Relaxed surfaces of Mg3Au6Cd (P21/m)

Miller indices refer to the conventional cell with roughly a = 7.9 Å, b = 4.7 Å, c = 10.1 Å, beta = 109.9°. A slab's termination, or an adsorbate's site, needn't be the most stable one. Unless it was free, the lattice is the bulk crystal's, which may come from another functional.

A (10-2) slab (36 Au, 6 Cd and 18 Mg atoms), relaxed in r2SCAN:
60
Lattice="4.7264 0 0 0 15.5303 0 0 0 27.0545" pbc="T T F"
Au 3.545 9.111 7.338
Cd 1.182 10.901 7.309
Au 3.545 12.617 7.305
Au 3.545 0.026 7.427
Au 3.545 3.078 7.375
Au 3.545 6.128 7.461
Mg 1.182 7.717 7.505
Mg 1.182 14.092 7.547
Au 1.182 1.542 7.826
Mg 1.182 4.451 7.769
Cd 3.545 10.857 9.591
Mg 3.545 1.619 9.721
Mg 3.545 7.711 9.745
Mg 3.545 13.969 9.689
Au 3.545 4.624 9.884
Au 1.182 6.286 9.975
Au 1.182 9.282 9.986
Au 1.182 12.465 10.06
Au 1.182 15.405 10.228
Au 1.182 3.058 10.277
Au 3.545 12.421 11.978
Au 3.545 15.491 12.029
Au 3.545 9.327 12.093
Au 3.545 2.921 12.221
Au 3.545 6.379 12.178
Mg 1.182 7.915 12.421
Mg 1.182 1.455 12.53
Cd 1.182 4.728 12.506
Au 1.182 10.883 12.6
Mg 1.182 13.83 12.607
Mg 3.545 11.024 14.447
Cd 3.545 4.595 14.549
Mg 3.545 7.868 14.524
Au 3.545 13.971 14.455
Mg 3.545 1.408 14.634
Au 1.182 6.402 14.833
Au 1.182 2.945 14.877
Au 1.182 9.362 15.025
Au 1.182 15.527 14.961
Au 1.182 12.432 15.077
Au 3.545 6.266 16.777
Au 3.545 9.448 16.827
Au 3.545 12.389 16.994
Au 3.545 0.041 17.068
Au 3.545 3.038 17.08
Au 1.182 4.699 17.17
Mg 1.182 1.613 17.31
Mg 1.182 7.704 17.334
Mg 1.182 10.885 17.365
Cd 1.182 13.997 17.463
Au 3.545 7.782 19.228
Mg 3.545 4.872 19.286
Mg 3.545 1.606 19.549
Mg 3.545 10.762 19.507
Au 1.182 3.195 19.593
Au 1.182 9.297 19.627
Au 1.182 0.212 19.717
Au 1.182 6.246 19.679
Au 1.182 12.236 19.749
Cd 3.545 13.953 19.745

A (10-2) slab (36 Au, 6 Cd and 18 Mg atoms), relaxed in r2SCAN:
60
Lattice="4.7264 0 0 0 15.5303 0 0 0 27.1029" pbc="T T F"
Cd 3.545 10.817 7.188
Mg 3.545 13.914 7.346
Mg 3.545 7.671 7.368
Mg 3.545 1.653 7.473
Au 3.545 4.642 7.602
Au 1.182 9.246 7.581
Au 1.182 3.054 7.65
Au 1.182 6.272 7.651
Au 1.182 12.413 7.694
Au 1.182 15.452 7.729
Au 3.545 9.324 9.75
Au 3.545 12.39 9.652
Au 3.545 15.463 9.674
Au 3.545 6.399 9.867
Mg 1.182 1.489 9.996
Au 3.545 2.922 9.961
Cd 1.182 4.691 10.036
Mg 1.182 7.907 10.018
Mg 1.182 13.818 10.16
Au 1.182 10.854 10.251
Mg 3.545 10.977 12.107
Au 3.545 13.972 12.143
Cd 3.545 4.643 12.197
Mg 3.545 7.829 12.176
Mg 3.545 1.413 12.26
Au 1.182 0.033 12.446
Au 1.182 2.998 12.392
Au 1.182 6.331 12.468
Au 1.182 9.282 12.641
Au 1.182 12.404 12.642
Au 3.545 6.243 14.461
Au 3.545 9.364 14.462
Au 3.545 12.316 14.635
Au 3.545 0.118 14.711
Au 3.545 3.084 14.657
Mg 1.182 1.703 14.843
Mg 1.182 10.818 14.927
Cd 1.182 14.004 14.906
Au 1.182 4.674 14.96
Mg 1.182 7.669 14.996
Mg 3.545 4.828 16.943
Au 3.545 7.792 16.852
Au 1.182 0.194 17.142
Mg 3.545 1.627 17.107
Mg 3.545 10.739 17.085
Cd 3.545 13.956 17.067
Au 1.182 12.248 17.236
Au 1.182 3.184 17.429
Au 1.182 9.322 17.353
Au 1.182 6.256 17.451
Au 3.545 3.195 19.374
Au 3.545 6.233 19.409
Au 3.545 0.062 19.453
Au 3.545 9.4 19.522
Au 3.545 12.374 19.452
Au 1.182 14.004 19.501
Mg 1.182 1.463 19.63
Mg 1.182 10.975 19.734
Mg 1.182 4.733 19.757
Cd 1.182 7.83 19.915

A (10-1) slab (24 Au, 4 Cd and 12 Mg atoms), relaxed in r2SCAN:
40
Lattice="4.7264 0 0 0 10.4995 0 0 0 28.7792" pbc="T T F"
Au 1.182 6.959 7.493
Au 3.545 5.451 7.653
Mg 1.182 4.298 8.405
Au 1.182 9.507 8.55
Mg 3.545 8.038 8.653
Au 3.545 2.87 8.84
Cd 1.182 1.549 9.632
Au 3.545 10.451 10.065
Au 1.182 6.659 10.285
Mg 3.545 5.194 10.399
Mg 1.182 9.3 11.257
Au 1.182 3.945 11.396
Au 3.545 7.804 11.511
Cd 3.545 2.314 11.711
Au 1.182 1.167 12.812
Mg 1.182 6.387 12.938
Au 3.545 4.772 13.089
Mg 3.545 10.118 13.162
Au 1.182 9.038 14.111
Au 3.545 7.374 14.343
Au 1.182 3.752 14.436
Au 3.545 2.088 14.668
Mg 1.182 1.008 15.617
Au 1.182 6.354 15.69
Mg 3.545 4.739 15.841
Au 3.545 9.959 15.967
Cd 1.182 8.812 17.068
Au 1.182 3.322 17.268
Au 3.545 7.181 17.384
Mg 3.545 1.825 17.522
Mg 1.182 5.932 18.38
Au 3.545 4.467 18.494
Au 1.182 0.675 18.714
Cd 3.545 9.577 19.147
Au 1.182 8.255 19.939
Mg 1.182 3.088 20.126
Au 3.545 1.619 20.229
Mg 3.545 6.828 20.374
Au 1.182 5.675 21.126
Au 3.545 4.167 21.286

A (010) slab (36 Au, 6 Cd and 18 Mg atoms), relaxed in r2SCAN:
60
Lattice="7.8641 0 0 -3.4702 9.5359 0 0 0 26.196" pbc="T T F"
Cd 2.884 3.908 7.014
Mg 0.411 2.038 7.114
Mg 5.404 5.896 7.119
Au 3.015 1.057 7.193
Au 5.641 2.944 7.198
Au 0.102 4.825 7.19
Au 2.735 6.786 7.205
Mg 5.698 0.04 7.294
Au -0.114 7.763 7.305
Au -2.844 8.75 7.274
Au 1.788 2.698 9.547
Mg -0.94 3.634 9.522
Au 4.308 4.637 9.501
Cd 1.533 5.572 9.544
Mg 4.008 7.496 9.538
Au 7.37 0.805 9.557
Au 4.607 1.681 9.58
Au -1.276 6.483 9.589
Mg -1.27 9.397 9.585
Au 1.412 8.389 9.662
Au 3.029 1.18 11.93
Mg 0.4 2.055 11.913
Au 5.629 3.034 11.905
Cd 2.857 3.993 11.918
Au 0.031 4.902 11.904
Mg 5.304 5.904 11.926
Au 2.607 6.886 11.925
Au -0.256 7.854 11.925
Au -2.974 8.787 11.901
Mg 5.699 0.177 11.957
Mg -1.305 9.359 14.239
Au 7.368 0.748 14.295
Au 4.65 1.682 14.271
Au 1.787 2.65 14.271
Mg -0.91 3.632 14.27
Au 4.363 4.634 14.292
Cd 1.536 5.543 14.278
Au -1.235 6.501 14.291
Mg 3.994 7.481 14.283
Au 1.365 8.356 14.266
Au 2.982 1.147 16.534
Mg 5.664 0.139 16.611
Au 5.67 3.053 16.607
Au 2.606 6.838 16.649
Au -0.213 7.855 16.616
Au -2.976 8.73 16.639
Mg 0.386 2.04 16.658
Cd 2.861 3.964 16.652
Au 0.086 4.898 16.695
Mg 5.334 5.902 16.674
Au 7.238 0.786 18.922
Au 4.508 1.772 18.891
Mg -1.304 9.496 18.902
Au 1.659 2.75 18.991
Au 4.291 4.711 19.006
Au -1.247 6.592 18.999
Au 1.379 8.479 19.003
Mg -1.01 3.64 19.077
Mg 3.983 7.498 19.082
Cd 1.51 5.628 19.182

A (001) slab (24 Au, 4 Cd and 12 Mg atoms), relaxed in r2SCAN with the first 22 atoms held:
40
Lattice="4.7264 0 0 0 7.8641 0 0 0 33.0731" pbc="T T F"
Au 1.182 4.636 11.499
Mg 3.545 0.395 11.878
Au 1.182 1.815 12.479
Au 3.545 5.612 12.857
Mg 1.182 6.936 13.459
Cd 3.545 2.853 13.829
Au 1.182 4.352 14.476
Au 3.545 0.042 14.729
Cd 1.182 1.541 15.376
Mg 3.545 5.322 15.746
Au 1.182 6.646 16.347
Au 3.545 2.579 16.726
Mg 1.182 3.999 17.327
Au 3.545 7.622 17.706
Au 1.182 1.356 18.188
Au 3.545 4.892 18.61
Mg 1.182 6.577 19.218
Mg 3.545 2.211 19.522
Au 1.182 3.896 20.13
Au 3.545 7.432 20.552
Au 1.182 1.166 21.035
Mg 3.545 4.789 21.414
Au 3.545 5.776 7.42
Au 1.182 4.36 7.774
Mg 1.182 7.1 7.928
Au 3.545 3.035 8.275
Au 3.545 0.363 8.992
Mg 1.182 2.179 9.62
Mg 3.545 5.595 10.05
Au 1.182 7.389 10.648
Au 3.545 3.041 11.085
Au 1.182 6.227 22.011
Au 3.545 2.074 22.369
Mg 1.182 3.405 22.887
Cd 3.545 7.224 23.447
Au 1.182 0.75 24.195
Au 3.545 4.464 24.214
Cd 1.182 5.951 25.006
Mg 3.545 1.881 25.176
Au 1.182 3.245 25.543

A (20-1) slab (36 Au, 6 Cd and 18 Mg atoms), relaxed in r2SCAN with the first 24 atoms held:
60
Lattice="4.7264 0 0 0 19.0941 0 0 0 26.5016" pbc="T T F"
Au 1.182 14.247 11.117
Mg 3.545 7.297 11.218
Au 3.545 10.092 11.457
Au 1.182 17.207 11.545
Au 1.182 0.947 11.872
Mg 3.545 12.932 12.024
Cd 1.182 3.748 12.194
Au 3.545 15.803 12.455
Au 1.182 6.628 12.607
Mg 3.545 18.667 12.662
Mg 1.182 9.403 13.11
Au 3.545 2.349 13.165
Au 1.182 12.267 13.318
Cd 3.545 5.229 13.579
Mg 1.182 15.139 13.748
Au 3.545 8.029 13.9
Au 3.545 10.863 14.227
Au 1.182 17.979 14.315
Mg 1.182 1.68 14.554
Au 3.545 13.823 14.655
Au 1.182 4.51 15.045
Mg 3.545 16.653 15.145
Au 3.545 0.355 15.384
Au 1.182 7.47 15.472
Au 1.182 4.951 7.481
Au 1.182 7.802 7.807
Au 1.182 10.604 8.07
Mg 3.545 3.535 8.155
Cd 1.182 13.414 8.214
Au 3.545 6.377 8.515
Mg 3.545 9.227 8.604
Au 1.182 16.229 8.907
Au 3.545 12.007 9.157
Au 1.182 2.715 9.29
Mg 1.182 19.036 9.262
Cd 3.545 14.864 9.398
Au 3.545 17.659 9.843
Mg 1.182 5.764 9.953
Au 3.545 1.399 10.147
Au 1.182 8.642 10.496
Mg 1.182 11.439 10.635
Au 3.545 4.399 10.76
Au 1.182 10.382 15.738
Mg 3.545 3.2 15.9
Au 3.545 6.126 16.336
Cd 1.182 13.16 16.285
Mg 3.545 8.955 16.473
Au 1.182 16.024 16.581
Au 3.545 11.796 17.192
Mg 1.182 18.813 17.168
Au 1.182 2.58 17.34
Cd 3.545 14.627 17.564
Mg 1.182 5.369 17.705
Au 3.545 17.435 17.718
Au 3.545 1.163 18.039
Mg 1.182 10.75 18.393
Au 3.545 3.997 18.471
Au 1.182 7.916 18.842
Mg 3.545 6.691 19.13
Au 3.545 9.479 19.054

A (31-1) slab (60 Au, 10 Cd and 30 Mg atoms), relaxed in r2SCAN:
100
Lattice="11.1944 0 0 -2.7699 13.8536 0 0 0 23.914" pbc="T T F"
Cd 8.457 6.073 7.123
Cd -0.011 7.788 7.192
Mg -1.517 11.615 7.248
Mg 7.394 0.493 7.348
Mg 10.15 2.179 7.319
Mg 2.405 3.507 7.3
Au -0.152 4.882 7.342
Au 1.049 10.452 7.258
Au 4.833 2.043 7.396
Au 2.407 6.296 7.402
Au 6.049 7.524 7.358
Au 3.57 8.898 7.391
Mg 1.188 13.237 7.363
Au 7.293 13.284 7.415
Au 7.53 3.338 7.474
Au 3.589 11.731 7.519
Au 1.434 0.636 7.579
Au 4.917 4.876 7.599
Au 8.564 8.921 7.607
Mg 6.07 10.329 7.611
Au 0.719 2.884 9.4
Mg 4.299 7.045 9.429
Au 8.038 11.177 9.424
Au 5.704 0.117 9.48
Mg 9.339 4.189 9.511
Au 5.514 12.5 9.5
Mg 3.16 1.434 9.562
Au 6.854 5.629 9.597
Cd -0.728 9.746 9.588
Au 8.473 1.566 9.698
Mg 5.927 3 9.703
Mg 0.931 5.738 9.7
Au 1.765 8.367 9.677
Au 9.594 7.023 9.782
Au -0.558 12.634 9.812
Mg 10.943 0.168 9.927
Au 3.288 4.261 9.936
Cd 1.963 11.274 9.856
Au 6.95 8.516 10.004
Au 4.448 9.868 9.993
Au 7.729 3.793 11.737
Au 2.741 6.526 11.72
Au 1.617 0.948 11.848
Au 10.334 2.346 11.789
Mg 5.196 5.15 11.809
Mg 6.373 10.757 11.787
Au -0.832 5.202 11.906
Mg 0.086 7.829 11.932
Au 3.795 12.041 11.938
Cd 1.272 13.415 11.921
Cd 6.71 1.081 11.993
Au 4.188 2.455 11.976
Mg 7.896 6.667 11.982
Au 8.814 9.294 12.008
Mg 1.609 3.739 12.127
Mg 2.786 9.346 12.105
Au -2.351 12.15 12.125
Au 6.365 13.548 12.066
Au 5.241 7.97 12.194
Au 0.253 10.703 12.177
Au 3.534 4.628 13.921
Au 1.032 5.98 13.91
Mg 11.003 0.475 13.987
Au 4.694 10.235 13.978
Au 8.54 1.862 14.102
Cd 6.019 3.222 14.058
Au 9.582 7.473 14.132
Au 6.217 6.129 14.237
Mg 7.051 8.758 14.214
Mg 2.055 11.496 14.211
Au -0.491 12.93 14.216
Cd 8.71 4.75 14.326
Au 1.128 8.867 14.317
Au 5.049 0.525 14.434
Au 2.469 1.996 14.414
Mg -1.356 10.307 14.403
Mg 4.822 13.062 14.352
Au -0.056 3.319 14.489
Mg 3.683 7.451 14.485
Au 7.263 11.612 14.514
Au 9.318 0.007 16.335
Mg 1.913 4.167 16.303
Au -0.581 5.575 16.307
Au 3.065 9.62 16.315
Au 4.393 2.765 16.394
Au 0.452 11.158 16.44
Au 0.689 1.212 16.499
Au 4.412 5.598 16.523
Au 5.576 8.2 16.512
Au 3.149 12.453 16.517
Mg 3.358 0.15 16.566
Mg 6.794 1.259 16.551
Au 1.933 6.972 16.556
Au 8.135 9.614 16.572
Mg 5.577 10.989 16.614
Mg -2.168 12.316 16.595
Mg 9.499 2.881 16.666
Au 6.933 4.044 16.655
Cd 7.993 6.708 16.722
Cd -0.475 8.423 16.791

A (113) slab (60 Au, 10 Cd and 30 Mg atoms), relaxed in r2SCAN:
100
Lattice="9.1751 0 0 4.3299 16.8902 0 0 0 23.8257" pbc="T T F"
Cd 1.939 4.807 7.051
Mg 6.586 1.451 7.212
Cd 1.65 1.635 7.17
Mg 6.461 8.196 7.206
Au 4.17 3.012 7.342
Au 8.649 6.484 7.305
Au 4.116 9.648 7.266
Mg 10.649 15.146 7.332
Au 13.121 16.443 7.261
Au 4.12 0.081 7.444
Mg 6.256 5.05 7.365
Mg 11.041 11.389 7.376
Mg 6.031 11.788 7.429
Au 8.636 13.053 7.357
Au 6.434 14.846 7.35
Au 8.608 3.545 7.493
Au 4.02 6.771 7.46
Au 8.423 10.203 7.522
Au 3.85 13.577 7.539
Au 10.71 8.503 7.553
Cd 8.633 1.465 9.438
Au 6.274 3.2 9.417
Au 10.733 13.246 9.415
Mg 8.355 14.993 9.416
Mg 3.998 4.851 9.481
Au 1.717 6.38 9.47
Mg 8.64 8.158 9.54
Au 6.285 9.792 9.526
Au 3.955 11.486 9.51
Au 6.157 16.742 9.574
Au 6.119 0.042 9.666
Mg 3.594 8.48 9.72
Mg 3.898 1.736 9.769
Au 1.58 3.422 9.803
Au 5.969 6.867 9.755
Mg 8.275 11.816 9.768
Au 5.991 13.469 9.824
Cd 12.828 15.247 9.835
Au 8.296 5.189 9.898
Au 10.567 10.243 9.921
Cd 10.46 14.95 11.732
Mg 1.528 1.518 11.826
Au 8.427 3.054 11.764
Mg 6.151 4.822 11.834
Au 3.82 6.459 11.784
Au 10.677 8.109 11.834
Au 8.261 9.877 11.762
Mg 5.897 11.582 11.789
Au 8.12 16.705 11.751
Au 3.699 13.283 11.907
Au 7.935 13.638 11.919
Au 5.803 1.922 11.991
Au 3.485 3.572 12.042
Mg 10.328 5.209 11.992
Mg 5.776 8.513 12
Mg 5.737 15.339 12.037
Au 8.218 0.154 12.064
Au 8.052 6.977 12.062
Au 3.514 10.216 12.074
Cd 10.349 11.971 12.094
Au 8.183 4.842 13.928
Au 10.242 16.678 13.904
Au 5.725 6.609 14.022
Cd 7.981 11.674 13.991
Au 5.643 13.452 14.001
Mg 3.71 1.551 14.106
Au 1.335 3.164 14.07
Mg 3.406 8.295 14.056
Mg 12.534 15.105 14.058
Au 10.36 9.989 14.16
Au 1.019 0.239 14.299
Mg 7.839 1.873 14.286
Mg 3.306 5.18 14.344
Au 5.477 10.179 14.252
Au 7.679 15.435 14.316
Au 5.588 3.651 14.356
Au 10.206 6.831 14.408
Cd 7.846 8.566 14.387
Mg 3.279 11.928 14.409
Au 10.076 13.675 14.41
Au 5.769 1.528 16.273
Au 7.872 6.486 16.333
Au 7.784 13.344 16.287
Au 12.387 16.718 16.303
Au 3.284 3.26 16.365
Au 3.184 9.95 16.382
Mg 5.603 15.133 16.397
Mg 9.769 15.532 16.449
Au 7.83 3.547 16.521
Mg 10.223 4.981 16.461
Au 3.134 7.019 16.484
Mg 10.16 11.775 16.494
Au 5.2 12.075 16.475
Au 12.173 13.868 16.469
Au 3.188 0.382 16.56
Mg 0.843 1.835 16.62
Mg 9.894 8.58 16.614
Au 7.688 10.478 16.565
Cd 5.654 8.396 16.656
Cd 5.365 5.224 16.775
